Relaxed structures from a DFT study of these cases:
- a Si dangling bond (backed by two Ge and one Si) with added F near the interface of HfO2/SiO2 on Si0.75Ge0.25(001) strained to Si
- a Si dangling bond (backed by two Ge and one Si) near the interface of HfO2/SiO2 on Si0.75Ge0.25(001) strained to Si

They can include metastable forms and reference structures, such as a clean host or a free molecule. Learned potentials proposed many of the starting structures, and made any amorphous part.

A periodic cell (FGe22H3Hf33O130Si100), relaxed in r2SCAN:
289
Lattice="10.8885 0 0 0 10.8885 0 1.0626 -0.3853 38.1647" pbc="T T T"
O 2.821 2.778 0.08
O 8.303 8.137 0.128
Si 4.032 3.869 0.22
Si 9.466 9.275 0.2
Si 1.567 1.767 0.311
Si 1.984 7.062 0.291
Si 4.053 9.4 0.28
Si 7.2 6.977 0.387
Si 7.484 1.803 0.5
Si 9.129 3.584 0.588
Ge 2.802 0.069 1.533
Si 0.23 8.141 1.502
Si 8.5 0.05 1.64
Si 5.654 2.774 1.611
Si 3.057 5.512 1.638
Ge 5.577 8.179 1.615
Ge 0.071 2.747 1.802
Ge 8.277 5.418 1.775
Si 4.273 1.377 2.94
Ge 1.558 4.217 3.012
Si 9.8 6.805 2.981
Si 1.507 9.526 2.968
Ge 7.006 9.607 2.968
Si 6.894 4.083 3.147
Si 4.327 6.809 3.106
Si 9.749 1.284 3.189
Si 5.598 0.04 4.369
Ge 2.926 2.739 4.37
Si 8.332 2.711 4.437
Si 0.192 5.51 4.443
Si 2.902 8.203 4.366
Ge 8.391 8.169 4.361
Si 5.635 5.476 4.52
Si 0.248 10.839 4.479
Si 1.576 1.37 5.809
Si 6.959 1.365 5.758
Si 4.248 4.109 5.796
Si 9.722 4.098 5.785
Si 7.03 6.832 5.828
Si 1.558 6.858 5.759
Si 4.273 9.55 5.77
Si 9.729 9.524 5.788
Ge 8.342 0.007 7.145
Si 2.954 0.043 7.169
Ge 5.601 2.718 7.152
Si 11.085 2.734 7.165
Ge 2.893 5.485 7.168
Si 8.398 5.474 7.176
Ge 11.058 8.149 7.177
Si 5.644 8.196 7.169
Si 9.723 1.373 8.533
Ge 6.989 4.12 8.547
Ge 1.559 9.569 8.548
Si 4.281 1.372 8.591
Si 1.53 4.107 8.554
Si 4.305 6.822 8.551
Si 9.713 6.799 8.605
Si 6.996 9.536 8.567
Si 5.678 0.029 9.939
Si 11.025 0.003 9.916
Si 2.936 2.794 9.906
Si 5.62 5.469 9.95
Si 8.349 8.184 9.948
Ge 8.347 2.702 9.957
Si 11.083 5.447 9.956
Ge 2.95 8.177 9.962
Si 1.54 1.397 11.139
Si 9.69 4.114 11.293
Si 1.549 6.807 11.333
Si 6.973 6.829 11.295
Si 4.361 9.563 11.295
Si 6.989 1.343 11.402
Si 4.297 4.114 11.363
Si 9.683 9.544 11.358
Ge 2.945 0.107 12.515
Ge 11.044 2.658 12.554
Si 2.964 5.532 12.71
Ge 8.321 5.474 12.702
Si 11.083 8.18 12.688
Si 8.324 -0.025 12.805
Si 5.648 2.73 12.769
Ge 5.67 8.19 12.755
Ge 1.551 4.071 13.894
Si 1.633 9.594 13.883
Si 4.275 1.329 14.084
Si 9.756 1.317 14.074
Si 9.732 6.847 14.086
Si 6.971 4.099 14.169
Si 4.224 6.908 14.193
Ge 7.022 9.522 14.358
Si 2.628 2.5 15.24
Si 10.907 5.21 15.242
Si 0.533 0.173 15.309
Si 8.699 2.965 15.33
Si 3.244 8.766 15.361
Si 5.04 10.415 15.409
Si 5.826 5.755 15.456
Si 8.241 7.83 15.634
O 1.556 1.373 15.751
O 9.804 4.099 15.807
O 7.05 6.747 15.894
H 0.788 5.82 16.346
O 3.059 3.301 16.584
O 8.163 2.189 16.666
O 11.173 10.24 16.714
H 5.278 -0.041 16.817
O 2.458 8.642 16.83
O 5.101 5.406 16.875
O 8.888 8.07 17.129
Si 1.261 9.357 17.687
Si 2.585 3.374 18.129
O 6.465 3.548 18.05
Si 7.848 2.712 18.166
O 1.059 3.967 18.235
O 10.022 5.901 18.163
Si 5.304 4.649 18.281
Si 9.775 7.49 18.368
O 11.207 8.243 18.386
O 2.677 1.895 18.748
O 9.217 3.459 18.657
O 3.817 4.215 18.8
Si 10.494 4.481 18.812
O 1.95 10.259 18.84
O 7.438 1.495 19.123
O 5.941 5.576 19.449
Si 2.057 0.75 19.688
O 8.992 7.731 19.796
O 11.444 1.272 20.05
O 6.657 10.066 20.141
Si 7.522 0.541 20.412
O 10.722 4.728 20.383
O 9.118 0.252 20.597
O 2.919 0.561 21.036
Si 6.382 5.185 20.962
Si 10.379 1.027 21.215
O 7.826 4.526 21.23
Si 9.189 7.986 21.389
Hf 5.992 8.795 21.473
O 5.279 4.151 21.589
O 6.38 6.656 21.667
O 10.362 8.947 21.742
O 7.066 1.207 21.803
O 3.245 5.749 21.818
Hf 9.709 4.457 21.989
O 4.14 8.222 22.035
O 10.021 2.411 22.059
O 9.316 6.574 22.24
O 7.851 8.568 22.217
O 2.848 3.132 22.32
Si 3.883 4.357 22.346
O 1.542 7.688 22.308
O 11.033 0.273 22.495
Si 3.006 7.177 22.525
O 5.382 10.272 22.734
Hf 3.144 1.024 22.946
O 11.286 4.806 23.301
Hf 0.686 9.226 23.282
O 2.577 9.946 23.447
Hf 7.575 6.631 23.492
Hf 6.572 0.842 23.693
O 4.897 1.952 23.741
O 1.584 1.804 23.888
O 3.834 4.592 24.003
O 6.463 5 23.971
Hf 10.428 1.53 24.117
O 8.854 4.856 24.106
O 8.402 1.973 24.162
O 3.34 7.199 24.201
O 5.872 7.609 24.195
Hf 1.84 3.819 24.328
Hf 4.431 9.186 24.284
O 11.457 7.82 24.817
Hf 10.424 6.025 24.888
O 8.726 7.447 24.942
O 10.629 10.591 24.891
O 6.214 10.139 25.048
Hf 5.033 5.914 25.137
O 3.711 0.327 25.212
Hf 7.496 3.598 25.166
O 10.994 3.065 25.412
O 1.374 5.471 25.621
O 6.575 1.662 25.703
Hf 4.536 2.189 25.878
O 2.711 3.001 26.052
O 5.582 4.003 26.082
Hf 2.15 7.307 26.165
O 3.71 8.763 26.186
O 6.696 6.26 26.472
O 3.754 6.014 26.662
O 8.595 9.762 26.677
O 9.783 5.985 26.761
Hf 6.81 -0.255 26.914
Hf 8.292 7.578 26.937
Hf 10.515 10.409 26.946
O 1.449 0.765 27
O 1.275 9.109 27.023
O 7.992 3.747 27.058
Hf 3.013 10.463 27.059
O 9.919 1.443 27.186
Hf 0.934 2.705 27.31
O 4.687 0.877 27.507
O 6.489 8.801 27.707
Hf 6.505 4.904 28.042
O 1.939 6.893 28.226
O 9.968 7.938 28.171
O 7.263 1.123 28.345
O 10.387 3.903 28.35
Hf 8.873 2.486 28.532
O 2.238 3.781 28.471
O 4.901 3.653 28.601
Hf 3.373 5.463 28.647
O 8.015 6.167 28.697
Hf 9.948 5.844 28.902
O 5.222 6.373 28.998
O 2.76 9.713 29.021
O 10.614 10.325 29.029
Hf 0.826 8.502 29.132
Hf 5.597 1.873 29.356
O 0.924 1.853 29.498
Hf 5.768 8.311 29.54
O 7.294 3.459 29.555
O 5.411 10.465 29.808
O 3.73 1.492 30.05
Hf 2.357 2.955 30.348
O 11.06 6.926 30.266
O 9.275 1.872 30.427
O 2.91 5.098 30.535
O 7.385 8.202 30.519
Hf 10.897 0.479 30.741
Hf 3.61 10.346 30.669
O 9.526 4.665 30.863
O 4.393 8.446 31.028
O 0.904 9.348 31.043
O 5.843 2.504 31.388
Hf 7.925 3.231 31.551
O 1.944 0.842 31.759
O 1.044 3.679 31.782
Si 10.563 4.491 32.081
Si 7.702 8.391 32.092
O 3.486 3.361 32.23
O 7.072 4.918 32.229
Hf 11.151 7.853 32.294
O 9.871 0.083 32.427
O 2.377 7.196 32.409
O 9.159 7.821 32.364
O 7.454 9.935 32.478
Hf 2.495 5.166 32.608
Si 4.825 2.59 32.664
O 7.786 1.688 32.779
O 11.22 5.793 32.764
O 3.22 9.82 32.838
O 6.48 7.577 32.892
O 4.266 1.102 33.032
Si 8.4 0.234 33.075
Si 2.755 0.455 33.14
O 4.71 5.924 33.083
Hf 4.043 7.93 33.103
O 9.73 3.557 33.158
Si 6.358 5.926 33.235
O 5.435 3.314 33.995
O 11.184 8.713 34.083
O 1.951 0.73 34.476
O 2.424 5.182 34.571
O 8.268 0.064 34.702
O 7.151 5.85 34.659
Si 9.983 3.431 34.828
O 3.404 7.593 34.963
O 11.517 2.856 35.075
O 9.626 4.93 35.299
O 8.799 2.512 35.41
O 9.239 7.476 35.398
Si 1.944 1.957 35.549
O 3.482 2.529 35.468
Si 5.107 2.792 35.521
Si 10.743 8.133 35.515
Si 8.483 6.053 35.582
Si 2.423 6.433 35.591
Si 7.812 1.247 35.703
O 6.199 1.571 35.661
O 11.806 6.969 35.876
O 5.429 3.785 36.78
O 10.804 9.205 36.769
O 1.814 1.311 37.033
O 2.834 5.861 37.062
O 7.907 5.935 37.101
O 8.133 0.782 37.209
H 5.768 9.587 37.237
F 10.757 3.711 37.33
O 3.999 7.917 37.974

A periodic cell (FGe22H3Hf33O130Si100), relaxed in HSE06:
289
Lattice="10.8885 0 0 0 10.8885 0 1.0626 -0.3853 38.1647" pbc="T T T"
O 2.827 2.765 0.108
Si 4.034 3.856 0.237
O 8.313 8.129 0.158
Si 9.473 9.265 0.216
Si 1.575 1.753 0.327
Si 1.991 7.064 0.299
Si 4.058 9.397 0.296
Si 7.206 6.974 0.402
Si 7.483 1.796 0.522
Si 9.124 3.571 0.618
Si 0.237 8.135 1.515
Ge 2.809 0.062 1.554
Si 5.656 2.768 1.63
Si 3.06 5.507 1.643
Ge 5.579 8.172 1.629
Si 8.503 0.04 1.651
Ge 0.074 2.734 1.818
Ge 8.276 5.412 1.796
Si 4.278 1.37 2.955
Ge 1.561 4.214 3.018
Si 9.807 6.799 2.991
Si 1.51 9.518 2.983
Ge 7.009 9.603 2.979
Si 4.329 6.798 3.117
Si 9.75 1.272 3.202
Si 6.893 4.076 3.163
Si 5.601 0.034 4.38
Ge 2.928 2.735 4.376
Si 8.336 2.704 4.444
Si 2.907 8.196 4.374
Ge 8.395 8.163 4.367
Si 0.195 5.503 4.45
Si 5.637 5.469 4.533
Si 0.252 10.831 4.49
Si 1.579 1.365 5.814
Si 6.962 1.359 5.762
Si 4.25 4.103 5.803
Si 9.725 4.091 5.789
Si 7.034 6.827 5.835
Si 1.561 6.853 5.762
Si 4.276 9.543 5.776
Si 9.732 9.517 5.794
Ge 8.346 0.002 7.148
Si 2.959 0.04 7.171
Si 0.2 2.729 7.167
Ge 5.604 2.712 7.155
Ge 2.895 5.481 7.172
Si 8.402 5.469 7.178
Ge 11.062 8.142 7.181
Si 5.648 8.192 7.171
Si 9.728 1.369 8.533
Ge 6.992 4.116 8.547
Ge 1.562 9.566 8.548
Si 4.283 1.366 8.594
Si 1.532 4.102 8.554
Si 4.309 6.818 8.551
Si 9.716 6.793 8.607
Si 6.999 9.531 8.568
Si 5.682 0.024 9.937
Si 11.027 0 9.912
Si 2.938 2.791 9.902
Si 5.622 5.466 9.946
Si 8.352 8.18 9.944
Ge 8.351 2.697 9.956
Si 11.087 5.443 9.954
Ge 2.956 8.174 9.96
Si 1.542 1.394 11.13
Si 9.694 4.112 11.288
Si 1.553 6.803 11.328
Si 6.974 6.827 11.284
Si 4.367 9.56 11.292
Si 6.991 1.338 11.4
Si 4.3 4.111 11.356
Si 9.686 9.541 11.351
Ge 2.95 0.106 12.505
Ge 11.047 2.653 12.546
Si 2.972 5.534 12.701
Ge 8.323 5.475 12.689
Ge 5.676 8.187 12.749
Si 11.086 8.177 12.677
Si 8.328 -0.03 12.796
Si 5.649 2.728 12.759
Ge 1.557 4.071 13.878
Si 1.637 9.591 13.869
Si 4.278 1.328 14.074
Si 9.757 1.312 14.064
Si 9.732 6.848 14.073
Si 6.973 4.1 14.152
Si 4.231 6.907 14.187
Ge 7.028 9.517 14.348
Si 2.631 2.499 15.227
Si 10.902 5.206 15.22
Si 0.539 0.171 15.29
Si 8.695 2.964 15.311
Si 3.251 8.767 15.343
Si 5.836 5.753 15.447
Si 5.045 10.412 15.389
Si 8.246 7.827 15.627
O 1.557 1.372 15.722
O 9.798 4.098 15.774
O 7.058 6.745 15.879
H 0.772 5.81 16.334
O 3.049 3.294 16.576
O 8.157 2.199 16.651
O 11.189 10.244 16.697
H 5.282 -0.05 16.798
O 2.472 8.652 16.814
O 5.123 5.394 16.866
O 8.895 8.066 17.12
Si 1.275 9.365 17.67
Si 2.582 3.379 18.119
O 6.463 3.534 18.06
Si 7.855 2.713 18.153
O 1.063 3.98 18.232
O 10.04 5.913 18.166
Si 5.31 4.642 18.274
Si 9.789 7.5 18.359
O 11.219 8.253 18.366
O 9.218 3.474 18.63
O 2.664 1.905 18.746
O 3.819 4.215 18.781
Si 10.497 4.488 18.806
O 1.96 10.266 18.825
O 7.468 1.492 19.112
O 5.94 5.566 19.446
Si 2.054 0.753 19.678
O 9.018 7.748 19.79
O 11.438 1.254 20.046
O 6.656 10.073 20.13
Si 7.524 0.543 20.405
O 10.709 4.714 20.377
O 9.115 0.249 20.61
O 2.916 0.574 21.024
Si 6.374 5.186 20.962
Si 10.379 1.023 21.216
O 7.813 4.53 21.243
Si 9.191 7.983 21.387
Hf 5.99 8.794 21.455
O 5.267 4.163 21.592
O 6.369 6.657 21.661
O 7.058 1.209 21.791
O 3.237 5.762 21.83
O 10.351 8.941 21.778
Hf 9.701 4.457 21.988
O 4.146 8.228 22.038
O 10.024 2.407 22.057
O 9.308 6.569 22.228
O 7.844 8.555 22.199
O 2.845 3.148 22.33
O 1.551 7.708 22.311
Si 3.877 4.372 22.353
O 11.035 0.275 22.496
Si 3.01 7.191 22.532
O 5.407 10.257 22.736
Hf 3.13 1.036 22.934
O 11.269 4.802 23.308
Hf 0.694 9.236 23.292
O 2.59 9.959 23.443
Hf 7.569 6.633 23.485
Hf 6.572 0.847 23.682
O 4.884 1.935 23.733
O 1.578 1.819 23.878
O 3.832 4.603 24.007
O 6.462 5.007 23.983
Hf 10.43 1.542 24.111
O 8.846 4.863 24.104
O 8.399 1.982 24.16
O 3.343 7.213 24.203
O 5.873 7.607 24.205
Hf 1.836 3.829 24.334
Hf 4.438 9.194 24.287
O 11.456 7.827 24.821
Hf 10.418 6.032 24.887
O 8.722 7.438 24.939
O 10.635 10.61 24.895
Hf 5.035 5.916 25.149
O 6.215 10.153 25.051
O 3.707 0.329 25.227
Hf 7.491 3.606 25.174
O 10.999 3.062 25.417
O 1.369 5.483 25.613
O 6.568 1.675 25.685
Hf 4.531 2.185 25.867
O 2.708 3.004 26.048
O 5.578 4.005 26.089
Hf 2.15 7.314 26.17
O 3.703 8.771 26.185
O 6.694 6.262 26.483
O 3.749 6.024 26.667
O 8.604 9.765 26.679
O 9.781 5.994 26.762
Hf 6.821 -0.249 26.913
Hf 8.297 7.577 26.939
Hf 10.523 10.424 26.95
O 1.454 0.769 27.013
O 1.277 9.117 27.032
O 7.982 3.749 27.068
Hf 3.015 10.466 27.071
O 9.928 1.452 27.202
Hf 0.934 2.707 27.317
O 4.69 0.892 27.506
O 6.503 8.815 27.715
Hf 6.508 4.913 28.054
O 1.939 6.897 28.227
O 9.971 7.93 28.177
O 7.26 1.136 28.339
O 10.385 3.909 28.354
Hf 8.872 2.495 28.539
O 2.241 3.781 28.476
O 4.907 3.672 28.624
Hf 3.375 5.466 28.651
O 8.019 6.173 28.7
Hf 9.952 5.852 28.904
O 5.218 6.388 29.001
O 2.764 9.715 29.033
O 10.62 10.324 29.028
Hf 0.826 8.505 29.135
Hf 5.598 1.881 29.359
O 0.925 1.859 29.516
Hf 5.776 8.324 29.547
O 7.296 3.46 29.567
O 5.409 10.471 29.802
O 3.736 1.498 30.058
O 11.061 6.93 30.268
O 9.269 1.867 30.427
Hf 2.361 2.961 30.355
O 2.904 5.095 30.535
O 7.387 8.219 30.532
Hf 10.895 0.478 30.743
Hf 3.617 10.356 30.676
O 9.538 4.65 30.886
O 4.411 8.464 31.042
O 0.891 9.347 31.045
O 5.853 2.497 31.401
Hf 7.931 3.229 31.562
O 1.949 0.833 31.764
O 1.06 3.68 31.799
Si 10.577 4.484 32.1
Si 7.714 8.398 32.101
O 3.502 3.371 32.226
O 7.083 4.913 32.254
Hf 11.157 7.851 32.301
O 9.877 0.09 32.433
O 2.393 7.2 32.416
O 9.168 7.827 32.364
O 7.468 9.937 32.498
Hf 2.507 5.172 32.613
Si 4.829 2.59 32.67
O 7.802 1.69 32.791
O 11.236 5.793 32.763
O 3.23 9.825 32.843
O 6.499 7.579 32.901
O 4.261 1.106 33.033
Si 8.413 0.238 33.089
Si 2.756 0.454 33.146
O 4.73 5.937 33.096
Hf 4.057 7.935 33.111
O 9.758 3.556 33.186
Si 6.376 5.932 33.249
O 5.429 3.303 34.008
O 11.183 8.705 34.094
O 1.955 0.732 34.48
O 2.439 5.198 34.574
O 8.281 0.067 34.714
O 7.166 5.86 34.673
Si 10 3.426 34.854
O 3.421 7.602 34.971
O 11.531 2.85 35.109
O 9.628 4.921 35.323
O 8.818 2.503 35.423
O 9.256 7.466 35.418
O 3.492 2.512 35.487
Si 5.114 2.778 35.534
Si 10.755 8.129 35.529
Si 1.955 1.943 35.568
Si 8.493 6.051 35.601
Si 2.443 6.445 35.596
Si 7.826 1.246 35.716
O 6.214 1.567 35.665
O 11.829 6.979 35.885
O 5.433 3.761 36.798
O 10.81 9.194 36.788
O 1.835 1.286 37.046
O 2.849 5.873 37.066
O 7.913 5.939 37.116
O 8.135 0.792 37.225
H 5.775 9.584 37.255
F 10.742 3.693 37.359
O 4 7.922 37.993
